Relaxed structures from a DFT study of Au on Ga's site in GaAlAs2 (P-4m2)

They can include metastable forms and reference structures, such as a clean host or a free molecule. Learned potentials proposed many of the starting structures, and made any amorphous part.

A periodic cell (Al12As24AuGa11, atomic moments summing to 1.2 μB), relaxed in r2SCAN:
48
Lattice="-4.0142 -8.0284 -5.6691 4.0142 -8.0284 5.6691 -8.0284 4.0142 5.6691" pbc="T T T"
Al -6.024 -6.031 -2.854
As -2.027 -12.051 -1.424
As -6.015 -8.034 -1.433
As -2.004 -8.032 -1.436
As -5.962 -4.015 -1.444
As -1.985 -4.006 -1.438
Ga -0.022 -12.032 -0.013
Ga -8.008 -8.039 0.015
Ga -4.006 -8.03 -0.011
Ga -7.941 -4.016 0
Ga -3.978 -4.011 -0.011
As 0.016 -14.012 1.439
As -4.026 -10.037 1.415
As -0.016 -10.028 1.421
As -8 -6.025 1.42
As -4.012 -6.021 1.406
As -0.011 -6.026 1.41
As 0.026 -2.059 1.436
As -8.003 -2.006 1.423
As -4.014 -2.002 1.403
Al -2.024 -10.031 2.83
Al 1.987 -10.018 2.839
Al -10.012 -6.027 2.824
Al -6.006 -6.022 2.836
Al -2.018 -6.019 2.825
Al 1.98 -6.03 2.837
Al -10.013 -2.008 2.823
Al -6.001 -2.009 2.835
Al -2.004 -2.003 2.812
Al -6.018 -10.044 2.862
As -2.082 -8.023 4.237
As 1.878 -8.023 4.241
As -6.015 -4.015 4.245
As -2.02 -4.014 4.235
As -5.993 -0.007 4.249
As -5.902 -12.045 4.277
As -6.039 -8.023 4.254
Ga -0.087 -8.029 5.646
Ga -8.028 -4.016 5.648
Ga -8.01 -0.01 5.645
Ga -4.051 -8.018 5.689
Ga -4.015 -4.012 5.682
Ga -0.021 -4.013 5.665
As -4.018 -6.009 7.115
As -0.014 -6.022 7.082
As -4.016 -2.019 7.118
Al -2.001 -6.013 8.527
Au -4.041 -4.02 11.246

A periodic cell (Al12As24AuGa11, charge +2), relaxed in r2SCAN:
48
Lattice="-4.0142 -8.0284 -5.6691 4.0142 -8.0284 5.6691 -8.0284 4.0142 5.6691" pbc="T T T"
Al -6.051 -6.068 -2.881
As -5.931 -4.039 -1.472
As -1.989 -4.048 -1.466
As -2.053 -12.036 -1.422
As -6.011 -8.057 -1.442
As -2.021 -8.052 -1.443
Ga -7.992 -8.068 0.017
Ga -4.014 -8.043 -0.016
Ga -7.868 -4.055 0.004
Ga -3.968 -4.049 -0.034
As -0.015 -14.002 1.375
As -4.035 -10.046 1.431
As -7.983 -6.055 1.42
As 0.001 -6.057 1.434
As -4.008 -6.038 1.397
As 0.004 -2.105 1.368
As -7.988 -2.027 1.41
As -4.028 -2.038 1.383
As -0.014 -10.01 1.452
Al -2.033 -10.036 2.832
Al -10.016 -6.019 2.775
Al -5.99 -6.027 2.831
Al -2.023 -6.025 2.814
Al 2.004 -6.022 2.85
Al -10.013 -2.06 2.767
Al -5.997 -2.039 2.826
Al -2.025 -2.008 2.779
Al -6.02 -10.036 2.88
Al 2.006 -10.034 2.852
As -2.098 -8.024 4.242
As -2.017 -4.017 4.22
As -5.967 -0.038 4.246
As -5.867 -12.052 4.344
As -6.022 -8.017 4.27
As 1.86 -8.024 4.348
As -6.009 -4.03 4.25
Ga -8.051 -7.965 5.605
Ga -8.027 -4.026 5.619
Ga -7.997 -0.082 5.58
Ga -4.05 -8.018 5.706
Ga -0.153 -8.042 5.68
Ga -4.007 -4.011 5.669
Ga -0.042 -4.002 5.663
As -4.015 -5.999 7.126
As -0.047 -6.01 7.091
As -4.005 -2.043 7.135
Al -2.025 -6.033 8.545
Au -4.004 -4.029 11.227

A periodic cell (Al12As24AuGa11, charge +2, atomic moments summing to 1.2 μB), relaxed in r2SCAN:
48
Lattice="-4.0142 -8.0284 -5.6691 4.0142 -8.0284 5.6691 -8.0284 4.0142 5.6691" pbc="T T T"
Au -4.002 -8.026 -5.623
Al -6.062 -6.025 -2.814
As -2.019 -12.052 -1.406
As -6.021 -8.033 -1.414
As -2.009 -8.032 -1.411
As -6.02 -4 -1.415
As -2.022 -4.004 -1.421
Ga -4.015 -8.024 -0.004
Ga -8.017 -4.025 0.021
Ga -4.017 -4.021 0.003
As -4.018 -10.036 1.419
As -0.002 -10.026 1.44
As -8.021 -6.033 1.425
As -4.012 -6.025 1.416
As 0.002 -6.025 1.422
As -8.024 -2.002 1.418
As -4.017 -2.008 1.414
As -0.014 -13.978 1.487
As 0.001 -2.083 1.479
Al -6.033 -10.011 2.808
Al -2.018 -10.037 2.827
Al -10.004 -6.02 2.844
Al -6.011 -6.018 2.824
Al -2.01 -6.014 2.818
Al -10.007 -2.019 2.838
Al -6.018 -2.021 2.819
Al -2.038 -2.007 2.843
As -5.985 -12.046 4.22
As -6.011 -8.027 4.242
As -2.008 -8.024 4.231
As 1.973 -8.022 4.224
As -6.017 -4.017 4.24
As -2.004 -4.025 4.246
As -6.011 -0.008 4.234
Ga -8.019 -8.008 5.623
Ga -8.016 -4.015 5.637
Ga -8.02 -0.016 5.608
Ga -4.006 -8.035 5.654
Ga -0.016 -8.033 5.676
Ga -4.013 -4.009 5.652
Ga -0.013 -4.005 5.668
Ga -4.014 0.001 5.662
As -4.012 -6.021 7.066
As -0.007 -6.013 7.086
As -4.013 -2.011 7.075
Al -5.999 -6.045 8.471
Al -2.024 -6.05 8.472
Al -6.006 -1.972 8.471

A periodic cell (Al12As24AuGa11, charge -2), relaxed in r2SCAN:
48
Lattice="-4.0142 -8.0284 -5.6691 4.0142 -8.0284 5.6691 -8.0284 4.0142 5.6691" pbc="T T T"
Al -2.037 -10.063 -2.827
Al -5.98 -5.979 -2.838
Al -2.032 -5.965 -2.817
As -1.998 -12.063 -1.412
As -6.023 -8.014 -1.437
As -1.999 -8.014 -1.45
As -5.995 -3.983 -1.402
As -1.973 -3.975 -1.398
Ga -8.019 -8.017 0.009
Ga -4.003 -8.009 -0.026
Ga -0.019 -8.015 0.002
Ga -8.025 -3.987 -0.025
Ga -3.986 -3.981 0.005
Ga -0.024 -12.063 0.06
Ga 0.005 -3.971 0.063
As -4.007 -10.009 1.394
As -0.016 -10.02 1.404
As -8.037 -5.999 1.426
As -4.02 -6.008 1.422
As -0.017 -6.016 1.41
As -8.038 -1.996 1.44
As -4.004 -1.979 1.43
As 0.017 -14.007 1.472
As 0.007 -2.025 1.471
Al -5.992 -10.049 2.842
Al -2.011 -10.018 2.835
Al 1.972 -10.003 2.843
Al 1.973 -6.053 2.848
Al -6.034 -6.019 2.843
Al -2.014 -6.018 2.843
Al -6.016 -1.98 2.84
Al -1.973 -2.019 2.836
As -5.941 -12.029 4.198
As 1.964 -8.034 4.204
As -6.028 -4.001 4.249
As -6.054 -8.026 4.253
As -2.05 -8.021 4.255
As -2.03 -4.017 4.267
As -6.022 0.02 4.261
Au -8.004 -12.024 5.625
Ga 0.017 -8.02 5.616
Ga -4.05 -8.02 5.679
Ga -4.026 -4.016 5.702
Ga 0.004 -4.022 5.67
As -4.019 -6.023 7.119
As 0.024 -6.037 7.081
As -4.017 -1.998 7.114
Al -1.967 -5.987 8.511

A periodic cell (Al12As24AuGa11, charge -1, atomic moments summing to 0.6 μB), relaxed in r2SCAN:
48
Lattice="-4.0142 -8.0284 -5.6691 4.0142 -8.0284 5.6691 -8.0284 4.0142 5.6691" pbc="T T T"
Al -1.996 -10.046 -2.815
Al -6.021 -6.008 -2.825
As -2.01 -12.073 -1.434
As -6.031 -8.02 -1.416
As -1.992 -8.019 -1.429
As -5.99 -3.993 -1.419
As -1.99 -3.978 -1.42
Ga -0.019 -12.105 0.002
Ga -8.028 -8.022 0.018
Ga -4.004 -8.015 -0.019
Ga -8.015 -3.998 -0.034
Ga -3.993 -3.99 0.001
Ga 0.008 -3.944 0.009
As -0.006 -10.056 1.393
As -4.004 -10.024 1.386
As -8.027 -6.001 1.42
As -4.021 -6.012 1.413
As -0.016 -5.995 1.393
As -8.023 -2.001 1.421
As -4.011 -1.984 1.42
As 0.011 -14.044 1.505
As 0.006 -2.006 1.512
Al -5.991 -10.055 2.819
Al -2.007 -10.033 2.817
Al 1.987 -10.012 2.817
Al -6.028 -6.021 2.836
Al -2.015 -6.021 2.826
Al 1.977 -6.05 2.817
Al -6.017 -1.985 2.834
Al -10.018 -1.982 2.853
Al -2.009 -2.01 2.854
As -5.947 -12.03 4.204
As -6.04 -8.039 4.238
As -2.048 -8.029 4.233
As 1.942 -8.031 4.197
As -6.021 -4.004 4.241
As -6.013 0.026 4.247
As -2.024 -4.027 4.253
Ga -0.009 -8.03 5.612
Ga -4.04 -8.025 5.665
Ga -8.029 -4.009 5.664
Ga -4.021 -4.019 5.684
Ga 0.002 -4.026 5.659
As -4.012 -6.025 7.1
As 0.015 -6.04 7.067
As -4.015 -2.009 7.1
Al -1.973 -5.988 8.493
Au -4.015 -4.016 11.289

A periodic cell (Al12As24AuGa11, charge +1, atomic moments summing to 0.6 μB), relaxed in r2SCAN:
48
Lattice="-4.0142 -8.0284 -5.6691 4.0142 -8.0284 5.6691 -8.0284 4.0142 5.6691" pbc="T T T"
Al -6.039 -6.033 -2.838
As -2.028 -12.065 -1.417
As -6.019 -8.029 -1.416
As -2.001 -8.029 -1.406
As -5.983 -4.005 -1.433
As -2.002 -3.979 -1.434
Ga -8.014 -8.028 0.016
Ga -4.014 -8.022 0
Ga -7.976 -4.02 0.004
Ga -3.991 -4.006 -0.005
As -4.031 -10.038 1.423
As -0.015 -10.043 1.414
As -7.998 -6.022 1.43
As -4.014 -6.015 1.41
As -0.022 -5.995 1.394
As -8.001 -2 1.424
As -4.006 -1.99 1.402
As 0.031 -14.029 1.488
As 0.062 -2.028 1.482
Al -6.036 -10.036 2.844
Al -2.022 -10.031 2.822
Al -6.003 -6.016 2.836
Al -2.018 -6.009 2.817
Al 1.974 -6.01 2.794
Al -5.998 -2.005 2.828
Al -2.005 -1.986 2.818
Al -9.979 -6.021 2.861
Al -9.987 -2.009 2.852
As -2.057 -8.018 4.231
As 1.908 -8.002 4.204
As -6.013 -4.009 4.244
As -2.008 -4.008 4.231
As -5.995 0.001 4.248
As -5.954 -12.046 4.283
As -6.03 -8.027 4.253
Ga -8.041 -8.053 5.634
Ga -0.058 -8.024 5.631
Au 3.943 -8.031 5.626
Ga -8.018 -4.007 5.647
Ga -8.014 0.035 5.621
Ga -4.032 -8.023 5.671
Ga -4.009 -4.003 5.661
Ga -0.018 -4.006 5.665
As -4.014 -6.006 7.091
As -0.012 -6.014 7.083
As -4.021 -2.016 7.1
Al -6.032 -6.002 8.472
Al -2.013 -6.021 8.504

A periodic cell (Al12As24AuGa11, charge +1, atomic moments summing to 1.8 μB), relaxed in r2SCAN:
48
Lattice="-4.0142 -8.0284 -5.6691 4.0142 -8.0284 5.6691 -8.0284 4.0142 5.6691" pbc="T T T"
Au -4.004 -8.026 -5.628
Al -6.043 -6.02 -2.825
As -2.018 -12.045 -1.414
As -6.016 -8.032 -1.43
As -2.008 -8.03 -1.428
As -6.018 -4.004 -1.422
As -2.012 -4.012 -1.42
Ga -4.011 -8.024 -0.008
Ga -8.015 -4.02 0.021
Ga -4.013 -4.018 0.002
As -4.015 -10.033 1.415
As -0.002 -10.02 1.433
As -8.02 -6.031 1.418
As -4.012 -6.024 1.413
As 0.001 -6.042 1.427
As -8.023 -2.003 1.417
As -4.016 -2.011 1.416
As -0.005 -13.955 1.461
As -0.001 -2.104 1.457
Al -6.028 -10.007 2.818
Al -2.015 -10.033 2.832
Al -10.017 -6.024 2.833
Al -6.012 -6.017 2.827
Al -2.011 -6.018 2.827
Al -10.017 -2.01 2.833
Al -6.017 -2.017 2.825
Al -2.025 -2.015 2.838
As -5.972 -12.04 4.206
As -6.017 -8.019 4.242
As -2.014 -8.025 4.235
As 1.961 -8.028 4.217
As -6.018 -4.016 4.239
As -2.011 -4.023 4.246
As -6.016 -0.012 4.236
Ga -8.028 -7.991 5.638
Ga -8.021 -4.017 5.645
Ga -8.021 -0.041 5.638
Ga -4.012 -8.031 5.663
Ga -0.02 -8.032 5.686
Ga -4.017 -4.011 5.665
Ga -0.013 -4.007 5.668
Ga -4.01 0 5.656
As -4.014 -6.021 7.075
As -0.005 -6.012 7.087
As -4.012 -2.005 7.078
Al -6.006 -6.045 8.486
Al -2.021 -6.046 8.489
Al -6.007 -1.981 8.486

A periodic cell (Al24As48AuGa23, atomic moments summing to 1.2 μB), relaxed in r2SCAN:
96
Lattice="8.0284 0 -11.3381 4.0142 12.0426 -5.6691 8.0284 4.0142 11.3381" pbc="T T T"
As 10.054 8.031 -12.787
As 10.04 12.049 -12.776
As 14.045 12.042 -12.776
Ga 12.046 8.024 -11.349
Ga 12.042 12.038 -11.349
As 7.962 2.087 -9.898
As 8.027 6.05 -9.93
As 12.035 6.016 -9.924
As 8.057 10.028 -9.944
As 12.059 10.032 -9.925
As 16.069 14.056 -9.91
Al 9.999 1.997 -8.535
Al 6.026 6.011 -8.509
Al 10.027 6.013 -8.516
Al 6.059 10 -8.53
Al 10.053 10.023 -8.519
Al 14.06 10.035 -8.505
Al 14.057 14.048 -8.507
As 6.001 4.021 -7.071
As 10.024 4.006 -7.101
As 6.04 8.007 -7.097
As 10.04 8.021 -7.101
As 14.047 8.027 -7.093
As 6.095 11.973 -7.133
As 10.065 12.032 -7.109
As 14.068 12.044 -7.091
Ga 8.023 4.006 -5.677
Ga 12.031 4.009 -5.674
Ga 4.043 7.99 -5.665
Ga 8.039 8.018 -5.675
Ga 12.039 8.033 -5.679
Ga 8.059 12.022 -5.686
Ga 12.06 12.046 -5.674
Ga 16.076 12.053 -5.665
As 8.033 2.003 -4.252
As 12.029 6.025 -4.255
As 4.053 9.964 -4.259
As 8.046 10.027 -4.251
As 12.044 10.042 -4.253
As 4.005 1.992 -4.241
As 4.015 5.994 -4.231
As 8.026 6.014 -4.25
As 16.056 10.045 -4.242
As 12.037 14.052 -4.246
As 16.057 14.068 -4.248
Al 18.085 14.067 -2.868
Al 6.023 2 -2.843
Al 2.006 6.007 -2.831
Al 6.025 6.006 -2.831
Al 10.028 6.025 -2.839
Al 14.033 6.045 -2.834
Al 6.042 10.02 -2.84
Al 10.044 10.036 -2.835
Al 14.043 10.052 -2.839
Al 14.046 14.062 -2.835
As 1.986 3.996 -1.416
As 6.008 4.001 -1.421
As 10.011 4.018 -1.43
As 13.987 4.046 -1.424
As 6.032 8.017 -1.42
As 10.028 8.031 -1.423
As 14.032 8.053 -1.427
As 10.035 12.045 -1.424
As 14.048 12.057 -1.426
Au 0.042 0.034 0.006
Ga 3.996 4 -0.002
Ga 8.011 4.014 0.002
Ga 12.009 4.039 0.01
Ga 8.031 8.03 0.008
Ga 12.028 8.041 -0.002
Ga 16.029 8.057 0.002
Ga 8.026 12.048 -0.01
Ga 12.041 12.053 0.003
Ga 16.072 12.057 -0.03
As 3.995 1.989 1.41
As 8.015 6.024 1.428
As 12.016 6.043 1.433
As 8.036 10.046 1.423
As 12.043 10.047 1.425
As 12.055 14.056 1.43
Al 6.006 2.003 2.827
Al 6.007 6.018 2.834
Al 10.015 6.034 2.844
Al 14.022 6.05 2.846
Al 10.039 10.048 2.84
Al 10.06 14.062 2.856
As 6.01 4.01 4.245
As 10.027 4.024 4.25
As 10.025 8.041 4.257
As 10.056 12.05 4.259
Ga 8.018 4.015 5.672
Ga 12.044 4.012 5.657
Ga 8.021 8.033 5.677
Ga 12.027 8.021 5.684
As 8.017 6.023 7.099
Al 10.018 5.993 8.521

A periodic cell (Al24As48AuGa23, charge +2, atomic moments summing to 1.2 μB), relaxed in r2SCAN:
96
Lattice="8.0284 0 -11.3381 4.0142 12.0426 -5.6691 8.0284 4.0142 11.3381" pbc="T T T"
As 10.055 8.033 -12.775
As 14.049 12.048 -12.751
As 10.046 12.05 -12.76
Ga 12.047 8.035 -11.34
Ga 12.042 12.043 -11.329
As 8.025 2.047 -9.899
As 8.032 6.027 -9.931
As 12.044 6.024 -9.925
As 8.041 10.04 -9.931
As 12.05 10.036 -9.922
As 16.058 14.054 -9.921
Al 10.052 1.999 -8.502
Al 10.04 6.016 -8.516
Al 10.041 10.032 -8.51
Al 14.052 10.03 -8.505
Al 14.053 14.042 -8.509
As 6.02 4.009 -7.085
As 10.031 4.015 -7.093
As 6.033 8.011 -7.091
As 10.033 8.025 -7.103
As 14.046 8.021 -7.101
As 6.09 12.009 -7.12
As 10.044 12.038 -7.098
As 14.05 12.038 -7.098
Ga 8.029 4.011 -5.669
Ga 12.05 4.009 -5.678
Ga 8.041 8.02 -5.675
Ga 12.045 8.031 -5.684
Au 4.02 12.035 -5.679
Ga 12.05 12.044 -5.672
Ga 16.05 12.036 -5.68
Ga 8.054 12.04 -5.644
As 8.027 6.02 -4.251
As 12.033 6.021 -4.264
As 8.049 10.025 -4.252
As 12.041 10.035 -4.262
As 16.051 10.03 -4.255
As 16.055 14.049 -4.27
As 12.043 14.051 -4.26
As 4.007 1.988 -4.245
As 8.026 2.01 -4.249
As 4.017 6.004 -4.239
As 4.053 9.97 -4.227
Al 14.047 6.045 -2.862
Al 18.052 10.043 -2.85
Al 14.046 14.051 -2.852
Al 18.041 14.081 -2.851
Al 6.017 2.006 -2.835
Al 6.028 6.019 -2.835
Al 10.037 6.019 -2.842
Al 6.064 10.044 -2.816
Al 10.052 10.034 -2.833
Al 14.043 10.042 -2.85
As 14.001 4.014 -1.465
As 2.006 4.013 -1.417
As 6.019 4.008 -1.426
As 10.022 4.012 -1.438
As 6.028 8.023 -1.417
As 10.034 8.025 -1.432
As 14.037 8.031 -1.433
As 10.029 12.046 -1.431
As 14.046 12.045 -1.437
Ga 4.021 4.023 -0.007
Ga 8.025 4.017 -0.002
Ga 12.017 4.025 0.001
Ga 8.043 8.033 0.001
Ga 12.03 8.041 -0.011
Ga 16.037 8.053 -0.036
Ga 8.039 12.04 0.001
Ga 12.038 12.04 -0.02
Ga 16.044 12.059 -0.025
As 4.019 2.015 1.414
As 8.03 6.024 1.411
As 12.035 6.032 1.402
As 8.029 10.04 1.418
As 12.039 10.042 1.411
As 12.044 14.053 1.399
Al 6.03 2.009 2.826
Al 6.024 6.019 2.823
Al 10.031 6.023 2.826
Al 14.012 6.023 2.835
Al 10.035 10.031 2.826
Al 14.043 10.028 2.819
Al 10.048 14.026 2.815
Al 14.039 14.014 2.807
As 6.018 4.015 4.236
As 10.039 4.013 4.23
As 10.03 8.025 4.242
As 10.032 12.035 4.248
Ga 8.026 4.012 5.643
Ga 12.042 12.018 5.64
Ga 12.029 4.011 5.655
Ga 8.016 8.033 5.655
Ga 12.017 8.027 5.665
As 8.02 6.014 7.067
Al 9.997 6.041 8.495

A periodic cell (Al24As48AuGa23, charge +1, atomic moments summing to 1.8 μB), relaxed in r2SCAN:
96
Lattice="8.0284 0 -11.3381 4.0142 12.0426 -5.6691 8.0284 4.0142 11.3381" pbc="T T T"
As 10.036 8.024 -12.753
As 10.036 12.043 -12.755
As 14.045 12.043 -12.752
Ga 12.042 8.033 -11.336
Ga 12.039 12.044 -11.333
As 8.033 2.063 -9.887
As 8.028 6.029 -9.916
As 12.042 6.026 -9.917
As 8.033 10.043 -9.92
As 12.045 10.039 -9.917
As 16.054 14.055 -9.917
Al 10.057 1.999 -8.495
Al 10.038 6.021 -8.507
Al 10.038 10.036 -8.507
Al 14.05 10.033 -8.505
Al 14.049 14.044 -8.503
As 6.023 4.013 -7.09
As 10.031 4.019 -7.087
As 6.02 8.027 -7.084
As 10.032 8.031 -7.092
As 14.044 8.029 -7.092
As 10.048 12.042 -7.093
As 14.05 12.039 -7.093
As 6.087 12.053 -7.126
Ga 8.027 4.011 -5.666
Ga 12.046 4.014 -5.669
Ga 8.032 8.028 -5.67
Ga 12.043 8.035 -5.673
Au 4.017 12.035 -5.673
Ga 8.052 12.045 -5.654
Ga 12.051 12.048 -5.666
Ga 16.049 12.039 -5.671
As 4.02 2.008 -4.255
As 12.042 10.042 -4.251
As 8.027 2.011 -4.245
As 4.014 6.01 -4.239
As 8.025 6.024 -4.247
As 12.035 6.027 -4.249
As 4.011 9.977 -4.204
As 8.034 10.037 -4.247
As 16.052 10.038 -4.247
As 16.05 14.049 -4.25
As 12.04 14.056 -4.249
Al 6.02 2.007 -2.833
Al 6.023 6.016 -2.831
Al 10.033 6.022 -2.833
Al 14.056 6.037 -2.846
Al 6.041 10.036 -2.822
Al 10.042 10.033 -2.833
Al 14.046 10.04 -2.838
Al 18.056 10.04 -2.84
Al 14.043 14.049 -2.838
Al 18.038 14.055 -2.824
As 13.983 4.013 -1.456
As 2.008 4.018 -1.419
As 6.017 4.01 -1.419
As 10.023 4.013 -1.428
As 6.023 8.023 -1.414
As 10.03 8.029 -1.421
As 14.041 8.033 -1.423
As 10.03 12.042 -1.423
As 14.042 12.046 -1.423
Ga 4.014 4.019 0.001
Ga 8.022 4.017 0.002
Ga 12.018 4.015 0.014
Ga 8.032 8.025 0.007
Ga 12.034 8.034 -0.003
Ga 16.05 8.05 -0.023
Ga 8.031 12.04 0
Ga 12.037 12.041 -0.004
Ga 16.044 12.053 -0.005
As 4.022 2.014 1.422
As 8.027 6.021 1.426
As 12.037 6.028 1.417
As 8.028 10.04 1.421
As 12.039 10.04 1.422
As 12.044 14.058 1.414
Al 6.027 2.008 2.838
Al 6.019 6.023 2.835
Al 10.032 6.021 2.835
Al 14.028 6.013 2.837
Al 10.033 10.031 2.834
Al 14.045 10.036 2.832
Al 10.043 14.027 2.824
Al 14.043 14.038 2.827
As 6.017 4.018 4.246
As 10.034 4.013 4.244
As 10.028 8.028 4.248
As 10.029 12.038 4.253
Ga 8.025 4.018 5.658
Ga 12.033 4.015 5.665
Ga 8.018 8.035 5.664
Ga 12.031 8.031 5.661
Ga 12.036 12.024 5.66
As 8.027 6.024 7.082
Al 10.028 6.045 8.487

A periodic cell (Al24As48AuGa23, atomic moments summing to 1.2 μB), relaxed in r2SCAN:
96
Lattice="8.0284 0 -11.3381 4.0142 12.0426 -5.6691 8.0284 4.0142 11.3381" pbc="T T T"
As 10.035 8.015 -12.767
As 10.028 12.045 -12.758
As 14.044 12.046 -12.762
Ga 8.022 4.001 -11.323
Ga 12.041 8.027 -11.347
Ga 12.037 12.04 -11.343
As 8.027 6.025 -9.915
As 12.039 6.016 -9.927
As 8.055 10.014 -9.947
As 12.051 10.031 -9.924
As 16.063 14.051 -9.917
As 7.966 2.052 -9.84
Al 10.019 2.007 -8.508
Al 10.037 6.021 -8.507
Al 6.056 10.016 -8.549
Al 10.046 10.034 -8.511
Al 14.055 10.036 -8.507
Al 14.056 14.05 -8.502
As 6.091 12.003 -7.184
As 6.006 4.042 -7.07
As 10.038 4.016 -7.089
As 6.023 8.035 -7.096
As 10.038 8.027 -7.094
As 14.047 8.028 -7.093
As 10.06 12.041 -7.099
As 14.064 12.041 -7.091
Ga 8.026 4.012 -5.672
Ga 12.044 4.017 -5.667
Ga 4.019 8.039 -5.674
Ga 8.03 8.028 -5.675
Ga 12.044 8.029 -5.67
Ga 8.034 12.033 -5.702
Ga 12.058 12.045 -5.673
Ga 16.067 12.044 -5.663
As 4.027 2.017 -4.266
As 8.036 2.004 -4.252
As 8.033 6.02 -4.251
As 8.026 10.037 -4.26
As 12.044 10.036 -4.251
As 4.01 6.028 -4.242
As 12.045 6.021 -4.244
As 3.995 10.015 -4.22
As 16.055 10.033 -4.246
As 16.047 14.05 -4.243
As 12.033 14.05 -4.25
Al 2.026 1.99 -2.851
Al 6.026 2.006 -2.843
Al 6.024 6.021 -2.84
Al 10.037 6.022 -2.831
Al 14.062 6.028 -2.829
Al 6.024 10.045 -2.842
Al 10.031 10.036 -2.843
Al 14.047 10.035 -2.833
Al 14.039 14.05 -2.834
Al 18.051 14.051 -2.828
As 1.995 3.993 -1.423
As 6.011 4.012 -1.427
As 10.027 4.014 -1.42
As 14.013 4.014 -1.426
As 6.021 8.028 -1.428
As 10.033 8.032 -1.424
As 14.05 8.03 -1.415
As 10.03 12.042 -1.429
As 14.043 12.041 -1.424
Au 0.09 0.06 -0.016
Ga 4.001 4.004 -0.006
Ga 8.015 4.014 -0.003
Ga 12.036 4.019 0.011
Ga 8.027 8.028 -0.002
Ga 12.038 8.031 0.001
Ga 8.026 12.046 -0.006
Ga 12.035 12.043 -0.003
Ga 16.061 12.029 -0.018
Ga 16.054 16.052 -0.002
As 3.995 1.992 1.406
As 8.018 6.019 1.419
As 12.028 6.027 1.427
As 8.03 10.036 1.415
As 12.038 10.037 1.421
As 12.049 14.051 1.413
Al 6.003 2.005 2.823
Al 6.012 6.022 2.831
Al 10.023 6.025 2.835
Al 10.032 10.038 2.834
Al 14.046 10.042 2.833
Al 10.052 14.05 2.837
Al 14.01 6.047 2.874
As 6.015 4.012 4.239
As 10.03 4.016 4.246
As 10.027 8.032 4.247
As 10.04 12.044 4.247
Ga 8.021 4.017 5.664
Ga 8.022 8.028 5.67
Ga 12.032 8.042 5.669
As 8.033 6.018 7.09
Al 10.032 10.021 8.506

A periodic cell (Al24As48AuGa23, charge -2), relaxed in r2SCAN:
96
Lattice="8.0284 0 -11.3381 4.0142 12.0426 -5.6691 8.0284 4.0142 11.3381" pbc="T T T"
Al 10.075 10.01 -14.19
As 10.03 8.017 -12.754
As 10.045 12.04 -12.787
As 14.038 12.036 -12.792
Ga 12.041 12.041 -11.359
Ga 8.026 4 -11.277
Ga 8.04 8.029 -11.334
Ga 12.047 8.018 -11.348
Ga 8.058 12.044 -11.345
As 8.026 2.043 -9.886
As 8.021 6.048 -9.908
As 12.037 6.017 -9.908
As 8.039 10.032 -9.939
As 12.052 10.032 -9.926
As 16.051 14.03 -9.935
Al 6.058 2.032 -8.515
Al 9.999 2.03 -8.518
Al 6.027 6.044 -8.485
Al 10.024 6.029 -8.496
Al 14.056 10.037 -8.505
Al 6.051 10.073 -8.494
Al 10.039 10.053 -8.52
As 6.013 4.032 -7.086
As 10.056 4.025 -7.079
As 14.051 8.029 -7.088
As 6.007 8.052 -7.083
As 10.027 8.051 -7.102
As 6.074 12.042 -7.122
As 10.079 12.047 -7.087
As 14.078 12.049 -7.093
Ga 4.026 4.015 -5.665
Ga 8.031 4.025 -5.68
Ga 8.015 8.044 -5.672
Ga 12.027 8.038 -5.679
Ga 8.025 12.046 -5.719
Ga 12.073 12.044 -5.671
Ga 16.085 12.048 -5.663
Ga 12.041 4.029 -5.645
Ga 4.016 8.042 -5.617
As 4.02 2.013 -4.266
As 8.028 2.009 -4.261
As 8.021 10.049 -4.251
As 16.068 14.06 -4.25
As 4.005 5.997 -4.241
As 8.014 6.03 -4.246
As 12.04 6.051 -4.248
As 4.015 9.998 -4.227
As 12.047 10.037 -4.241
As 16.06 10.032 -4.239
As 12.046 14.049 -4.241
Al 5.984 10.008 -2.855
Al 2.034 1.971 -2.82
Al 6.022 2 -2.846
Al 10.034 2.015 -2.847
Al 2.012 6.003 -2.815
Al 6.007 6.014 -2.827
Al 10.026 6.02 -2.839
Al 14.031 5.995 -2.814
Al 10.024 10.034 -2.84
Al 14.052 10.024 -2.818
Al 14.066 14.049 -2.836
As 13.995 4.013 -1.458
As 1.985 3.997 -1.412
As 6.001 4.002 -1.419
As 10 4.015 -1.422
As 6.044 8.019 -1.408
As 10.039 8.025 -1.418
As 14.064 8.02 -1.408
As 10.033 12.044 -1.424
As 14.048 12.043 -1.415
Ga 3.99 4.001 0.003
Ga 8.006 4.01 -0.004
Ga 12.049 4.014 -0.047
Ga 8.036 8.013 0.016
Ga 12.056 8.02 0.006
Ga 8.002 12.038 -0.026
Ga 12.04 12.055 0.014
As 4.006 1.995 1.422
As 8.038 6.008 1.44
As 12.056 6.009 1.419
As 8.034 10.036 1.421
As 12.048 10.037 1.429
As 12.045 14.055 1.443
Al 6.01 2.011 2.831
Al 6.019 6.017 2.841
Al 10.058 6.017 2.838
Al 10.039 10.047 2.845
Al 10.012 14.08 2.845
As 6.022 4.014 4.26
As 10.047 4.012 4.254
As 10.036 8.029 4.251
As 10.055 12.053 4.25
Ga 8.038 4.013 5.683
Ga 8.033 8.013 5.686
As 8.031 6.012 7.113
Au 8.028 4.019 11.313
